Relaxed structures: Fm-3m Ag(111) on Im-3m K(111)

7 cells of Ag(111) on 1 of K(111), with [3-1-2] along [10-1]; the film is strained by −1.8% and −1.8% in the plane and +1.6% along its normal. The learned potential PET-MAD placed the film on the substrate, for up to three pairs of terminations. DFT then relaxed up to 6 Å on each side of the interface, with the rest of the substrate held and the rest of the film rigid, and the same atoms of each slab alone.

The interface (Ag35K8), relaxed in r2SCAN+rVV10:
43
Lattice="7.501 0 0 -3.7505 6.4961 0 0 0 35.84" pbc="T T F"
K -0.007 4.329 7.086
K 3.741 6.492 8.411
K 3.743 2.161 9.737
K -0.005 4.328 11.493
K 3.742 6.464 12.581
K 3.765 0.131 16.153
K 0.022 2.377 16.248
K 3.771 4.434 16.342
Ag 0.28 0.656 19.121
Ag 2.933 1.61 19.098
Ag 5.611 2.521 19.094
Ag -1.343 5.302 19.08
Ag 1.361 6.241 19.132
Ag 0.808 3.483 19.174
Ag 3.477 4.378 19.338
Ag 3.481 0.057 21.555
Ag 6.165 0.986 21.559
Ag 1.34 1.918 21.57
Ag 4.023 2.822 21.611
Ag -0.815 3.769 21.562
Ag 1.861 4.704 21.626
Ag -2.932 5.641 21.609
Ag 1.872 0.372 23.97
Ag 4.551 1.3 23.97
Ag -0.272 2.228 23.97
Ag 2.407 3.156 23.97
Ag 5.086 4.084 23.97
Ag 0.264 5.012 23.97
Ag 2.943 5.94 23.97
Ag 0.269 0.68 26.355
Ag 2.948 1.608 26.355
Ag 5.627 2.536 26.355
Ag 0.805 3.464 26.355
Ag 3.484 4.392 26.355
Ag -1.338 5.32 26.355
Ag 1.341 6.248 26.355
Ag 3.482 0.063 28.754
Ag 6.161 0.991 28.754
Ag 1.339 1.919 28.754
Ag 4.017 2.847 28.754
Ag -0.805 3.775 28.754
Ag 1.874 4.703 28.754
Ag -2.948 5.631 28.754

The strained slab of Fm-3m Ag(111) alone (Ag35), relaxed in r2SCAN+rVV10:
35
Lattice="7.501 0 0 -3.7505 6.4961 0 0 0 23.04" pbc="T T F"
Ag 0.265 0.673 6.733
Ag 2.945 1.601 6.738
Ag 5.624 2.528 6.734
Ag 0.801 3.456 6.739
Ag 3.481 4.385 6.738
Ag -1.34 5.312 6.738
Ag 1.338 6.241 6.737
Ag 3.474 0.059 9.141
Ag 6.155 0.986 9.141
Ag 1.331 1.914 9.143
Ag 4.012 2.841 9.142
Ag -0.811 3.77 9.141
Ag 1.867 4.697 9.143
Ag -2.955 5.628 9.144
Ag 1.872 0.372 11.523
Ag 4.551 1.3 11.523
Ag -0.272 2.228 11.523
Ag 2.407 3.156 11.523
Ag 5.086 4.084 11.523
Ag 0.264 5.012 11.523
Ag 2.943 5.94 11.523
Ag 0.269 0.68 13.908
Ag 2.948 1.608 13.908
Ag 5.627 2.536 13.908
Ag 0.805 3.464 13.908
Ag 3.484 4.392 13.908
Ag -1.338 5.32 13.908
Ag 1.341 6.248 13.908
Ag 3.482 0.063 16.307
Ag 6.161 0.991 16.307
Ag 1.339 1.919 16.307
Ag 4.017 2.847 16.307
Ag -0.805 3.775 16.307
Ag 1.874 4.703 16.307
Ag -2.948 5.631 16.307
